Relaxed structures from a DFT study of these cases:
- a 2-atom Co cluster on Ru(0001), with a quarter layer of O in hcp hollows (2×2)
- a single Co adatom on Ru(0001), with a quarter layer of O in hcp hollows (2×2)
- a 3-atom Co cluster on Ru(0001), with a quarter layer of O in hcp hollows (2×2)
- a 4-atom Co cluster on Ru(0001), with a quarter layer of O in hcp hollows (2×2)
- a 5-atom Co cluster on Ru(0001), with a quarter layer of O in hcp hollows (2×2)
- a 6-atom Co cluster on Ru(0001), with a quarter layer of O in hcp hollows (2×2)

They can include metastable forms and reference structures, such as a clean host or a free molecule. Learned potentials proposed many of the starting structures, and made any amorphous part.

A slab (Co4O4Ru64, net moment 11.6 μB), relaxed in r2SCAN+rVV10 with the first 32 atoms held:
72
Lattice="10.788 0 0 -5.394 9.3427 0 0 0 26" pbc="T T F"
Ru -0.004 1.56 2
Ru 2.693 1.56 2
Ru 5.39 1.56 2
Ru 8.087 1.56 2
Ru -1.353 3.896 2
Ru 1.344 3.896 2
Ru 4.041 3.896 2
Ru 6.738 3.896 2
Ru -2.701 6.231 2
Ru -0.004 6.231 2
Ru 2.693 6.231 2
Ru 5.39 6.231 2
Ru -4.05 8.567 2
Ru -1.353 8.567 2
Ru 1.344 8.567 2
Ru 4.041 8.567 2
Ru 1.344 0.781 4.126
Ru 4.041 0.781 4.126
Ru 6.738 0.781 4.126
Ru 9.435 0.781 4.126
Ru -0.004 3.117 4.126
Ru 2.693 3.117 4.126
Ru 5.39 3.117 4.126
Ru 8.087 3.117 4.126
Ru -1.353 5.453 4.126
Ru 1.344 5.453 4.126
Ru 4.041 5.453 4.126
Ru 6.738 5.453 4.126
Ru -2.701 7.788 4.126
Ru -0.004 7.788 4.126
Ru 2.693 7.788 4.126
Ru 5.39 7.788 4.126
Ru -0.004 1.561 6.228
Ru 5.39 1.56 6.226
Ru -2.7 6.23 6.228
Ru 2.693 6.231 6.229
Ru 5.39 6.193 6.244
Ru -4.018 8.585 6.248
Ru 4.012 8.584 6.243
Ru 2.7 1.539 6.254
Ru 8.079 1.539 6.252
Ru -1.33 3.908 6.264
Ru 1.323 3.908 6.263
Ru 4.062 3.9 6.255
Ru 6.717 3.901 6.253
Ru -0.003 6.205 6.264
Ru -1.368 8.584 6.252
Ru 1.359 8.584 6.253
Ru 2.688 3.12 8.264
Ru 8.092 3.12 8.263
Ru -0.004 7.783 8.261
Ru 5.392 7.789 8.285
Ru 3.959 0.734 8.362
Ru 6.822 0.734 8.362
Ru 1.425 0.753 8.388
Ru 9.354 0.752 8.386
Ru -0.003 3.209 8.373
Ru 5.39 3.216 8.362
Ru -1.27 5.405 8.37
Ru 1.263 5.405 8.371
Ru 4.109 5.397 8.389
Ru 6.67 5.397 8.389
Ru -2.683 7.877 8.386
Ru 2.675 7.878 8.384
O 5.39 1.563 9.477
O -0.005 1.581 9.634
O -2.676 6.221 9.631
O 2.669 6.223 9.634
Co 4.18 7.109 10.425
Co 6.583 7.096 10.418
Co 5.352 9.157 10.42
Co 5.33 7.722 12.31

A slab (Co4O4Ru64, net moment 11.1 μB), relaxed in r2SCAN+rVV10 with the first 32 atoms held:
72
Lattice="10.788 0 0 -5.394 9.3427 0 0 0 26" pbc="T T F"
Ru -0.004 1.56 2
Ru 2.693 1.56 2
Ru 5.39 1.56 2
Ru 8.087 1.56 2
Ru -1.353 3.896 2
Ru 1.344 3.896 2
Ru 4.041 3.896 2
Ru 6.738 3.896 2
Ru -2.701 6.231 2
Ru -0.004 6.231 2
Ru 2.693 6.231 2
Ru 5.39 6.231 2
Ru -4.05 8.567 2
Ru -1.353 8.567 2
Ru 1.344 8.567 2
Ru 4.041 8.567 2
Ru 1.344 0.781 4.126
Ru 4.041 0.781 4.126
Ru 6.738 0.781 4.126
Ru 9.435 0.781 4.126
Ru -0.004 3.117 4.126
Ru 2.693 3.117 4.126
Ru 5.39 3.117 4.126
Ru 8.087 3.117 4.126
Ru -1.353 5.453 4.126
Ru 1.344 5.453 4.126
Ru 4.041 5.453 4.126
Ru 6.738 5.453 4.126
Ru -2.701 7.788 4.126
Ru -0.004 7.788 4.126
Ru 2.693 7.788 4.126
Ru 5.39 7.788 4.126
Ru 8.085 1.523 6.243
Ru -0.004 1.56 6.226
Ru 5.385 1.56 6.228
Ru -1.322 3.915 6.243
Ru 6.707 3.914 6.239
Ru -2.704 6.236 6.228
Ru 2.692 6.232 6.228
Ru 2.692 1.533 6.265
Ru 1.326 3.912 6.254
Ru 4.055 3.915 6.253
Ru 0.002 6.211 6.255
Ru 5.379 6.21 6.253
Ru -4.026 8.581 6.265
Ru -1.376 8.58 6.266
Ru 1.365 8.572 6.255
Ru 4.018 8.574 6.254
Ru 2.691 3.112 8.262
Ru 8.071 3.126 8.27
Ru -0.01 7.792 8.266
Ru 5.394 7.792 8.262
Ru 1.422 0.737 8.376
Ru 3.964 0.736 8.375
Ru 6.809 0.727 8.386
Ru 9.371 0.729 8.378
Ru 0.009 3.199 8.377
Ru 5.373 3.206 8.386
Ru -1.27 5.418 8.386
Ru 1.26 5.404 8.362
Ru 4.123 5.405 8.363
Ru 6.653 5.423 8.386
Ru -2.701 7.878 8.375
Ru 2.692 7.886 8.362
O 2.69 6.233 9.479
O 0.013 1.55 9.643
O 5.382 1.556 9.64
O -2.701 6.24 9.64
Co 6.922 2.425 10.412
Co 8.103 4.471 10.412
Co 9.301 2.417 10.478
Co 8.122 3.096 12.294

A slab (Co4O4Ru64, net moment 12.1 μB), relaxed in r2SCAN+rVV10 with the first 32 atoms held:
72
Lattice="10.788 0 0 -5.394 9.3427 0 0 0 26" pbc="T T F"
Ru -0.004 1.56 2
Ru 2.693 1.56 2
Ru 5.39 1.56 2
Ru 8.087 1.56 2
Ru -1.353 3.896 2
Ru 1.344 3.896 2
Ru 4.041 3.896 2
Ru 6.738 3.896 2
Ru -2.701 6.231 2
Ru -0.004 6.231 2
Ru 2.693 6.231 2
Ru 5.39 6.231 2
Ru -4.05 8.567 2
Ru -1.353 8.567 2
Ru 1.344 8.567 2
Ru 4.041 8.567 2
Ru 1.344 0.781 4.126
Ru 4.041 0.781 4.126
Ru 6.738 0.781 4.126
Ru 9.435 0.781 4.126
Ru -0.004 3.117 4.126
Ru 2.693 3.117 4.126
Ru 5.39 3.117 4.126
Ru 8.087 3.117 4.126
Ru -1.353 5.453 4.126
Ru 1.344 5.453 4.126
Ru 4.041 5.453 4.126
Ru 6.738 5.453 4.126
Ru -2.701 7.788 4.126
Ru -0.004 7.788 4.126
Ru 2.693 7.788 4.126
Ru 5.39 7.788 4.126
Ru 0.005 1.565 6.238
Ru 2.704 1.552 6.247
Ru 5.385 1.561 6.214
Ru 8.063 1.565 6.237
Ru -1.359 3.914 6.246
Ru 1.344 3.909 6.247
Ru -2.695 6.234 6.223
Ru 2.692 6.226 6.214
Ru 4.034 8.543 6.237
Ru -4.037 8.552 6.247
Ru 4.055 3.903 6.259
Ru 6.729 3.9 6.267
Ru -0.003 6.21 6.279
Ru 5.389 6.221 6.268
Ru -1.371 8.578 6.278
Ru 1.363 8.578 6.274
Ru 1.405 0.744 8.34
Ru 9.396 0.758 8.292
Ru 2.651 3.093 8.292
Ru 8.141 3.089 8.312
Ru -0.006 3.187 8.34
Ru 0.001 7.791 8.287
Ru 5.393 7.848 8.312
Ru 3.971 0.739 8.377
Ru 6.799 0.744 8.395
Ru 5.39 3.209 8.373
Ru -1.271 5.408 8.38
Ru 1.273 5.412 8.377
Ru 4.12 5.407 8.373
Ru 6.661 5.408 8.373
Ru -2.699 7.881 8.381
Ru 2.691 7.859 8.395
O 5.355 1.585 9.517
O -2.7 6.232 9.496
O 2.697 6.188 9.517
Co 1.321 2.329 10.306
Co 10.743 0.015 10.392
Co 8.273 0.108 10.386
Co 9.423 2.294 10.392
O 0.065 1.601 11.417

A slab (Co4O4Ru64, net moment 8.1 μB), relaxed in RPBE with the first 32 atoms held:
72
Lattice="10.788 0 0 -5.394 9.3427 0 0 0 26" pbc="T T F"
Ru -0.004 1.56 2
Ru 2.693 1.56 2
Ru 5.39 1.56 2
Ru 8.087 1.56 2
Ru -1.353 3.896 2
Ru 1.344 3.896 2
Ru 4.041 3.896 2
Ru 6.738 3.896 2
Ru -2.701 6.231 2
Ru -0.004 6.231 2
Ru 2.693 6.231 2
Ru 5.39 6.231 2
Ru -4.05 8.567 2
Ru -1.353 8.567 2
Ru 1.344 8.567 2
Ru 4.041 8.567 2
Ru 1.344 0.781 4.126
Ru 4.041 0.781 4.126
Ru 6.738 0.781 4.126
Ru 9.435 0.781 4.126
Ru -0.004 3.117 4.126
Ru 2.693 3.117 4.126
Ru 5.39 3.117 4.126
Ru 8.087 3.117 4.126
Ru -1.353 5.453 4.126
Ru 1.344 5.453 4.126
Ru 4.041 5.453 4.126
Ru 6.738 5.453 4.126
Ru -2.701 7.788 4.126
Ru -0.004 7.788 4.126
Ru 2.693 7.788 4.126
Ru 5.39 7.788 4.126
Ru 2.685 1.543 6.315
Ru 8.095 1.54 6.305
Ru -0.004 1.56 6.255
Ru 5.399 1.565 6.265
Ru -1.331 3.899 6.305
Ru 1.326 3.898 6.313
Ru 4.058 3.906 6.314
Ru 6.717 3.908 6.307
Ru -2.701 6.221 6.266
Ru -0.003 6.205 6.302
Ru 2.693 6.231 6.271
Ru 5.389 6.211 6.315
Ru -4.039 8.582 6.315
Ru -1.372 8.578 6.283
Ru 1.368 8.579 6.301
Ru 4.03 8.581 6.313
Ru 8.082 3.12 8.343
Ru 2.699 3.121 8.363
Ru -0.002 7.787 8.401
Ru 5.39 7.781 8.363
Ru 1.415 0.74 8.51
Ru 9.37 0.739 8.459
Ru 3.985 0.787 8.482
Ru 6.822 0.763 8.476
Ru 0 3.195 8.459
Ru 5.388 3.192 8.459
Ru -1.295 5.39 8.476
Ru 1.291 5.404 8.485
Ru 4.103 5.417 8.463
Ru 6.672 5.416 8.459
Ru -2.734 7.835 8.482
Ru 2.709 7.859 8.485
O -0.041 1.581 9.66
O 5.507 1.642 9.814
O -2.714 6.088 9.813
O 2.69 6.233 9.82
Co -1.227 7.136 10.539
Co -2.457 9.205 10.54
Co -0.05 9.172 10.54
Co 1.105 7.147 10.56

A slab (Co4O4Ru64, net moment 8.1 μB), relaxed in RPBE with the first 32 atoms held:
72
Lattice="10.788 0 0 -5.394 9.3427 0 0 0 26" pbc="T T F"
Ru -0.004 1.56 2
Ru 2.693 1.56 2
Ru 5.39 1.56 2
Ru 8.087 1.56 2
Ru -1.353 3.896 2
Ru 1.344 3.896 2
Ru 4.041 3.896 2
Ru 6.738 3.896 2
Ru -2.701 6.231 2
Ru -0.004 6.231 2
Ru 2.693 6.231 2
Ru 5.39 6.231 2
Ru -4.05 8.567 2
Ru -1.353 8.567 2
Ru 1.344 8.567 2
Ru 4.041 8.567 2
Ru 1.344 0.781 4.126
Ru 4.041 0.781 4.126
Ru 6.738 0.781 4.126
Ru 9.435 0.781 4.126
Ru -0.004 3.117 4.126
Ru 2.693 3.117 4.126
Ru 5.39 3.117 4.126
Ru 8.087 3.117 4.126
Ru -1.353 5.453 4.126
Ru 1.344 5.453 4.126
Ru 4.041 5.453 4.126
Ru 6.738 5.453 4.126
Ru -2.701 7.788 4.126
Ru -0.004 7.788 4.126
Ru 2.693 7.788 4.126
Ru 5.39 7.788 4.126
Ru 2.7 1.541 6.306
Ru 8.08 1.541 6.306
Ru -0.004 1.56 6.272
Ru 5.39 1.56 6.265
Ru -1.335 3.906 6.313
Ru 1.326 3.906 6.313
Ru 4.061 3.899 6.306
Ru 6.719 3.899 6.306
Ru -2.701 6.231 6.272
Ru -0.004 6.21 6.313
Ru 2.693 6.231 6.272
Ru 5.39 6.207 6.305
Ru -4.028 8.579 6.305
Ru -1.365 8.582 6.306
Ru 1.357 8.582 6.306
Ru 4.02 8.579 6.304
Ru 2.686 3.121 8.352
Ru 8.094 3.121 8.352
Ru -0.004 7.78 8.352
Ru 5.39 7.788 8.4
Ru 3.965 0.738 8.458
Ru 6.814 0.738 8.457
Ru 1.413 0.759 8.486
Ru 9.367 0.759 8.485
Ru -0.004 3.192 8.46
Ru 5.39 3.205 8.457
Ru -1.288 5.415 8.46
Ru 1.28 5.415 8.46
Ru 4.094 5.404 8.485
Ru 6.685 5.404 8.486
Ru -2.686 7.859 8.486
Ru 2.678 7.859 8.485
O 5.39 1.56 9.629
O -0.004 1.584 9.811
O -2.68 6.22 9.811
O 2.673 6.22 9.812
Co 4.191 7.093 10.582
Co 6.592 7.095 10.581
Co 5.39 9.175 10.58
Co 5.387 7.785 12.376

A slab (Co5O4Ru64, net moment 13.1 μB), relaxed in r2SCAN+rVV10 with the first 32 atoms held:
73
Lattice="10.788 0 0 -5.394 9.3427 0 0 0 26" pbc="T T F"
Ru -0.004 1.56 2
Ru 2.693 1.56 2
Ru 5.39 1.56 2
Ru 8.087 1.56 2
Ru -1.353 3.896 2
Ru 1.344 3.896 2
Ru 4.041 3.896 2
Ru 6.738 3.896 2
Ru -2.701 6.231 2
Ru -0.004 6.231 2
Ru 2.693 6.231 2
Ru 5.39 6.231 2
Ru -4.05 8.567 2
Ru -1.353 8.567 2
Ru 1.344 8.567 2
Ru 4.041 8.567 2
Ru 1.344 0.781 4.126
Ru 4.041 0.781 4.126
Ru 6.738 0.781 4.126
Ru 9.435 0.781 4.126
Ru -0.004 3.117 4.126
Ru 2.693 3.117 4.126
Ru 5.39 3.117 4.126
Ru 8.087 3.117 4.126
Ru -1.353 5.453 4.126
Ru 1.344 5.453 4.126
Ru 4.041 5.453 4.126
Ru 6.738 5.453 4.126
Ru -2.701 7.788 4.126
Ru -0.004 7.788 4.126
Ru 2.693 7.788 4.126
Ru 5.39 7.788 4.126
Ru -0.005 1.569 6.229
Ru 5.388 1.561 6.205
Ru -2.702 6.221 6.229
Ru 2.692 6.223 6.234
Ru 5.389 6.193 6.246
Ru -4.024 8.584 6.23
Ru 4.019 8.578 6.231
Ru 2.703 1.537 6.255
Ru 8.076 1.535 6.256
Ru -1.328 3.913 6.259
Ru 1.32 3.912 6.259
Ru 4.065 3.902 6.25
Ru 6.718 3.9 6.254
Ru -0.004 6.207 6.266
Ru -1.364 8.585 6.259
Ru 1.356 8.587 6.257
Ru 2.691 3.12 8.26
Ru 8.093 3.117 8.262
Ru -0.001 7.787 8.278
Ru 5.401 7.772 8.287
Ru 3.977 0.737 8.405
Ru 6.804 0.736 8.404
Ru 1.417 0.783 8.379
Ru 9.367 0.775 8.378
Ru -0.005 3.224 8.369
Ru 5.391 3.195 8.363
Ru -1.278 5.412 8.38
Ru 1.265 5.409 8.38
Ru 4.113 5.386 8.382
Ru 6.662 5.379 8.375
Ru -2.675 7.846 8.374
Ru 2.665 7.838 8.377
O 5.39 1.603 9.537
O -0.002 1.654 9.626
O -2.718 6.136 9.652
O 2.7 6.136 9.655
Co 4.167 7.203 10.402
Co 6.572 7.15 10.437
Co -2.929 9.218 10.434
Co 5.384 9.155 10.38
Co 2.888 9.266 10.442

A slab (Co5O4Ru64, net moment 13.4 μB), relaxed in r2SCAN+rVV10 with the first 32 atoms held:
73
Lattice="10.788 0 0 -5.394 9.3427 0 0 0 26" pbc="T T F"
Ru -0.004 1.56 2
Ru 2.693 1.56 2
Ru 5.39 1.56 2
Ru 8.087 1.56 2
Ru -1.353 3.896 2
Ru 1.344 3.896 2
Ru 4.041 3.896 2
Ru 6.738 3.896 2
Ru -2.701 6.231 2
Ru -0.004 6.231 2
Ru 2.693 6.231 2
Ru 5.39 6.231 2
Ru -4.05 8.567 2
Ru -1.353 8.567 2
Ru 1.344 8.567 2
Ru 4.041 8.567 2
Ru 1.344 0.781 4.126
Ru 4.041 0.781 4.126
Ru 6.738 0.781 4.126
Ru 9.435 0.781 4.126
Ru -0.004 3.117 4.126
Ru 2.693 3.117 4.126
Ru 5.39 3.117 4.126
Ru 8.087 3.117 4.126
Ru -1.353 5.453 4.126
Ru 1.344 5.453 4.126
Ru 4.041 5.453 4.126
Ru 6.738 5.453 4.126
Ru -2.701 7.788 4.126
Ru -0.004 7.788 4.126
Ru 2.693 7.788 4.126
Ru 5.39 7.788 4.126
Ru -0.004 1.558 6.232
Ru 5.389 1.56 6.219
Ru -2.692 6.234 6.223
Ru 2.683 6.234 6.22
Ru 5.39 6.201 6.23
Ru -4.016 8.587 6.246
Ru -1.365 8.588 6.243
Ru 1.36 8.587 6.246
Ru 4.008 8.586 6.246
Ru 2.698 1.542 6.261
Ru 8.079 1.542 6.259
Ru -1.331 3.905 6.265
Ru 1.321 3.905 6.264
Ru 4.065 3.894 6.258
Ru 6.712 3.898 6.263
Ru -0.004 6.202 6.257
Ru -0.003 7.785 8.25
Ru 2.688 3.12 8.273
Ru 8.09 3.12 8.273
Ru 5.391 7.794 8.276
Ru 1.426 0.749 8.394
Ru 3.962 0.741 8.362
Ru 6.819 0.741 8.363
Ru 9.356 0.75 8.394
Ru -0.005 3.196 8.379
Ru 5.39 3.218 8.418
Ru -1.268 5.401 8.365
Ru 1.256 5.399 8.366
Ru 4.068 5.398 8.381
Ru 6.699 5.401 8.386
Ru -2.669 7.883 8.371
Ru 2.666 7.881 8.379
O 5.389 1.527 9.5
O -2.591 6.271 9.631
O 2.586 6.258 9.627
O -0.005 1.549 9.66
Co 4.184 7.05 10.367
Co 6.639 7.104 10.389
Co 5.402 5.042 10.487
Co 5.367 9.102 10.464
Co 5.374 6.988 12.235

A slab (Co5O4Ru64, net moment 14.3 μB), relaxed in r2SCAN+rVV10 with the first 32 atoms held:
73
Lattice="10.788 0 0 -5.394 9.3427 0 0 0 26" pbc="T T F"
Ru -0.004 1.56 2
Ru 2.693 1.56 2
Ru 5.39 1.56 2
Ru 8.087 1.56 2
Ru -1.353 3.896 2
Ru 1.344 3.896 2
Ru 4.041 3.896 2
Ru 6.738 3.896 2
Ru -2.701 6.231 2
Ru -0.004 6.231 2
Ru 2.693 6.231 2
Ru 5.39 6.231 2
Ru -4.05 8.567 2
Ru -1.353 8.567 2
Ru 1.344 8.567 2
Ru 4.041 8.567 2
Ru 1.344 0.781 4.126
Ru 4.041 0.781 4.126
Ru 6.738 0.781 4.126
Ru 9.435 0.781 4.126
Ru -0.004 3.117 4.126
Ru 2.693 3.117 4.126
Ru 5.39 3.117 4.126
Ru 8.087 3.117 4.126
Ru -1.353 5.453 4.126
Ru 1.344 5.453 4.126
Ru 4.041 5.453 4.126
Ru 6.738 5.453 4.126
Ru -2.701 7.788 4.126
Ru -0.004 7.788 4.126
Ru 2.693 7.788 4.126
Ru 5.39 7.788 4.126
Ru 2.712 1.544 6.221
Ru 0.001 1.56 6.248
Ru 5.389 1.559 6.227
Ru 8.072 1.559 6.242
Ru 1.343 3.919 6.228
Ru 6.728 3.908 6.249
Ru -2.699 6.229 6.228
Ru 2.691 6.233 6.226
Ru 5.397 6.22 6.243
Ru -4.039 8.562 6.248
Ru 4.032 8.558 6.246
Ru -1.352 3.906 6.251
Ru 4.06 3.907 6.262
Ru -0.012 6.214 6.264
Ru -1.369 8.567 6.263
Ru 1.362 8.578 6.267
Ru 1.4 0.745 8.336
Ru 9.355 0.736 8.328
Ru 2.646 3.091 8.327
Ru 8.12 3.08 8.304
Ru -0.002 3.166 8.333
Ru 0.001 7.789 8.272
Ru 5.374 7.839 8.306
Ru 3.979 0.718 8.367
Ru 6.808 0.738 8.37
Ru 5.419 3.203 8.391
Ru -1.274 5.398 8.374
Ru 1.264 5.432 8.376
Ru 4.126 5.447 8.381
Ru 6.658 5.406 8.364
Ru -2.703 7.879 8.368
Ru 2.687 7.869 8.372
O -2.703 6.232 9.477
O 5.397 1.542 9.641
O 2.69 6.254 9.643
Co 0.074 0.229 10.286
Co -1.187 2.392 10.313
Co 3.84 2.423 10.41
Co 2.731 4.458 10.372
Co 1.42 2.456 10.508
O 0.05 1.641 11.49

A slab (Co5O4Ru64, net moment 9.8 μB), relaxed in RPBE with the first 32 atoms held:
73
Lattice="10.788 0 0 -5.394 9.3427 0 0 0 26" pbc="T T F"
Ru -0.004 1.56 2
Ru 2.693 1.56 2
Ru 5.39 1.56 2
Ru 8.087 1.56 2
Ru -1.353 3.896 2
Ru 1.344 3.896 2
Ru 4.041 3.896 2
Ru 6.738 3.896 2
Ru -2.701 6.231 2
Ru -0.004 6.231 2
Ru 2.693 6.231 2
Ru 5.39 6.231 2
Ru -4.05 8.567 2
Ru -1.353 8.567 2
Ru 1.344 8.567 2
Ru 4.041 8.567 2
Ru 1.344 0.781 4.126
Ru 4.041 0.781 4.126
Ru 6.738 0.781 4.126
Ru 9.435 0.781 4.126
Ru -0.004 3.117 4.126
Ru 2.693 3.117 4.126
Ru 5.39 3.117 4.126
Ru 8.087 3.117 4.126
Ru -1.353 5.453 4.126
Ru 1.344 5.453 4.126
Ru 4.041 5.453 4.126
Ru 6.738 5.453 4.126
Ru -2.701 7.788 4.126
Ru -0.004 7.788 4.126
Ru 2.693 7.788 4.126
Ru 5.39 7.788 4.126
Ru 5.39 1.56 6.248
Ru 2.701 1.54 6.312
Ru 8.079 1.54 6.312
Ru -0.004 1.569 6.257
Ru -1.335 3.909 6.306
Ru 1.326 3.909 6.306
Ru 4.062 3.898 6.306
Ru 6.718 3.897 6.306
Ru -2.702 6.222 6.265
Ru -0.004 6.214 6.314
Ru 2.693 6.222 6.265
Ru 5.39 6.206 6.301
Ru -4.032 8.578 6.288
Ru -1.363 8.583 6.317
Ru 1.355 8.583 6.317
Ru 4.023 8.578 6.288
Ru 2.689 3.121 8.351
Ru 8.09 3.121 8.351
Ru -0.004 3.207 8.441
Ru -0.004 7.782 8.37
Ru 5.39 7.78 8.409
Ru 3.98 0.74 8.514
Ru 6.8 0.739 8.515
Ru 1.407 0.785 8.496
Ru 9.373 0.785 8.496
Ru 5.39 3.185 8.459
Ru -1.295 5.422 8.459
Ru 1.286 5.422 8.459
Ru 4.098 5.392 8.473
Ru 6.681 5.392 8.473
Ru -2.674 7.835 8.489
Ru 2.666 7.835 8.489
O 5.389 1.609 9.695
O -0.004 1.691 9.783
O -2.714 6.098 9.834
O 2.705 6.098 9.834
Co 5.39 9.174 10.518
Co 4.192 7.16 10.561
Co 6.588 7.16 10.561
Co -2.947 9.201 10.551
Co 2.938 9.201 10.551

A slab (Co5O4Ru64, net moment 10.1 μB), relaxed in RPBE with the first 32 atoms held:
73
Lattice="10.788 0 0 -5.394 9.3427 0 0 0 26" pbc="T T F"
Ru -0.004 1.56 2
Ru 2.693 1.56 2
Ru 5.39 1.56 2
Ru 8.087 1.56 2
Ru -1.353 3.896 2
Ru 1.344 3.896 2
Ru 4.041 3.896 2
Ru 6.738 3.896 2
Ru -2.701 6.231 2
Ru -0.004 6.231 2
Ru 2.693 6.231 2
Ru 5.39 6.231 2
Ru -4.05 8.567 2
Ru -1.353 8.567 2
Ru 1.344 8.567 2
Ru 4.041 8.567 2
Ru 1.344 0.781 4.126
Ru 4.041 0.781 4.126
Ru 6.738 0.781 4.126
Ru 9.435 0.781 4.126
Ru -0.004 3.117 4.126
Ru 2.693 3.117 4.126
Ru 5.39 3.117 4.126
Ru 8.087 3.117 4.126
Ru -1.353 5.453 4.126
Ru 1.344 5.453 4.126
Ru 4.041 5.453 4.126
Ru 6.738 5.453 4.126
Ru -2.701 7.788 4.126
Ru -0.004 7.788 4.126
Ru 2.693 7.788 4.126
Ru 5.39 7.788 4.126
Ru 2.7 1.543 6.312
Ru 8.079 1.543 6.312
Ru -0.004 1.559 6.272
Ru 5.39 1.561 6.256
Ru -1.335 3.901 6.312
Ru 1.327 3.901 6.312
Ru 4.061 3.894 6.314
Ru 6.719 3.894 6.314
Ru -2.691 6.235 6.264
Ru -0.004 6.206 6.303
Ru 2.683 6.235 6.264
Ru 5.39 6.21 6.286
Ru -4.028 8.579 6.305
Ru -1.366 8.585 6.298
Ru 1.358 8.585 6.298
Ru 4.019 8.579 6.305
Ru -0.004 7.784 8.338
Ru 2.686 3.119 8.364
Ru 8.094 3.12 8.364
Ru 5.39 7.791 8.385
Ru 3.97 0.746 8.459
Ru 6.809 0.746 8.459
Ru 1.407 0.756 8.492
Ru 9.372 0.756 8.492
Ru -0.004 3.18 8.461
Ru 5.39 3.211 8.528
Ru -1.288 5.412 8.45
Ru 1.28 5.412 8.451
Ru 4.064 5.409 8.477
Ru 6.716 5.409 8.478
Ru -2.675 7.869 8.477
Ru 2.666 7.869 8.477
O 5.389 1.522 9.656
O -0.005 1.524 9.845
O -2.548 6.291 9.812
O 2.539 6.291 9.811
Co 5.39 5.023 10.585
Co 4.136 7.038 10.562
Co 6.642 7.037 10.561
Co 5.39 9.082 10.602
Co 5.39 7.36 12.364

A slab (Co6O4Ru64, net moment 15.9 μB), relaxed in r2SCAN+rVV10 with the first 32 atoms held:
74
Lattice="10.788 0 0 -5.394 9.3427 0 0 0 26" pbc="T T F"
Ru -0.004 1.56 2
Ru 2.693 1.56 2
Ru 5.39 1.56 2
Ru 8.087 1.56 2
Ru -1.353 3.896 2
Ru 1.344 3.896 2
Ru 4.041 3.896 2
Ru 6.738 3.896 2
Ru -2.701 6.231 2
Ru -0.004 6.231 2
Ru 2.693 6.231 2
Ru 5.39 6.231 2
Ru -4.05 8.567 2
Ru -1.353 8.567 2
Ru 1.344 8.567 2
Ru 4.041 8.567 2
Ru 1.344 0.781 4.126
Ru 4.041 0.781 4.126
Ru 6.738 0.781 4.126
Ru 9.435 0.781 4.126
Ru -0.004 3.117 4.126
Ru 2.693 3.117 4.126
Ru 5.39 3.117 4.126
Ru 8.087 3.117 4.126
Ru -1.353 5.453 4.126
Ru 1.344 5.453 4.126
Ru 4.041 5.453 4.126
Ru 6.738 5.453 4.126
Ru -2.701 7.788 4.126
Ru -0.004 7.788 4.126
Ru 2.693 7.788 4.126
Ru 5.39 7.788 4.126
Ru 8.115 1.546 6.207
Ru 0.005 1.563 6.215
Ru 5.363 1.564 6.226
Ru 4.045 3.919 6.248
Ru -2.704 6.231 6.239
Ru 2.689 6.219 6.226
Ru 5.383 6.213 6.248
Ru 1.345 8.549 6.21
Ru 4.058 8.581 6.226
Ru 2.685 1.541 6.263
Ru -1.338 3.909 6.271
Ru 1.328 3.901 6.253
Ru 6.71 3.92 6.256
Ru -0.009 6.213 6.259
Ru -4.023 8.581 6.279
Ru -1.366 8.573 6.274
Ru 6.773 0.78 8.228
Ru 2.701 3.114 8.255
Ru 5.394 3.104 8.326
Ru 8.04 3.098 8.311
Ru 0.025 7.797 8.344
Ru 5.37 7.779 8.274
Ru 2.753 7.853 8.287
Ru 1.415 0.718 8.387
Ru 9.403 0.717 8.382
Ru 4.021 0.801 8.425
Ru -0.001 3.194 8.386
Ru -1.288 5.414 8.414
Ru 1.269 5.363 8.406
Ru 6.612 5.418 8.374
Ru 4.028 5.457 8.396
Ru -2.707 7.878 8.402
O 0.042 1.596 9.634
O -2.756 6.196 9.623
O 2.592 5.694 9.885
O 4.851 1.659 10.216
Co 1.534 7.207 10.324
Co 0.144 9.257 10.341
Co 7.864 0.094 10.353
Co 6.685 2.219 10.367
Co 9.094 2.271 10.401
Co 7.899 4.359 10.418

A slab (Co6O4Ru64, net moment 15.1 μB), relaxed in r2SCAN+rVV10 with the first 32 atoms held:
74
Lattice="10.788 0 0 -5.394 9.3427 0 0 0 26" pbc="T T F"
Ru -0.004 1.56 2
Ru 2.693 1.56 2
Ru 5.39 1.56 2
Ru 8.087 1.56 2
Ru -1.353 3.896 2
Ru 1.344 3.896 2
Ru 4.041 3.896 2
Ru 6.738 3.896 2
Ru -2.701 6.231 2
Ru -0.004 6.231 2
Ru 2.693 6.231 2
Ru 5.39 6.231 2
Ru -4.05 8.567 2
Ru -1.353 8.567 2
Ru 1.344 8.567 2
Ru 4.041 8.567 2
Ru 1.344 0.781 4.126
Ru 4.041 0.781 4.126
Ru 6.738 0.781 4.126
Ru 9.435 0.781 4.126
Ru -0.004 3.117 4.126
Ru 2.693 3.117 4.126
Ru 5.39 3.117 4.126
Ru 8.087 3.117 4.126
Ru -1.353 5.453 4.126
Ru 1.344 5.453 4.126
Ru 4.041 5.453 4.126
Ru 6.738 5.453 4.126
Ru -2.701 7.788 4.126
Ru -0.004 7.788 4.126
Ru 2.693 7.788 4.126
Ru 5.39 7.788 4.126
Ru -0.004 1.559 6.21
Ru 5.391 1.572 6.222
Ru -1.329 3.898 6.248
Ru -2.701 6.222 6.226
Ru -0.006 6.194 6.241
Ru 2.691 6.223 6.231
Ru -1.377 8.58 6.232
Ru 1.369 8.581 6.232
Ru 2.679 1.537 6.253
Ru 8.101 1.537 6.251
Ru 1.323 3.899 6.25
Ru 4.065 3.913 6.258
Ru 6.716 3.913 6.258
Ru 5.391 6.208 6.264
Ru -4.037 8.588 6.26
Ru 4.033 8.588 6.257
Ru 2.698 3.119 8.26
Ru 8.086 3.117 8.259
Ru 0.001 7.775 8.283
Ru 5.39 7.785 8.277
Ru 1.419 0.732 8.413
Ru 9.367 0.735 8.412
Ru 3.97 0.779 8.381
Ru 6.809 0.776 8.374
Ru -0.004 3.203 8.364
Ru 5.39 3.228 8.362
Ru -1.287 5.387 8.383
Ru 1.272 5.387 8.387
Ru 4.116 5.413 8.374
Ru 6.662 5.412 8.373
Ru -2.725 7.845 8.393
Ru 2.719 7.846 8.379
O -0.001 1.603 9.53
O 5.388 1.66 9.608
O -2.705 6.135 9.656
O 2.688 6.139 9.657
Co -1.208 7.127 10.412
Co -0.003 9.198 10.372
Co 1.22 7.131 10.456
Co -2.397 9.181 10.466
Co 2.416 9.195 10.475
Co -0.066 8.001 12.214
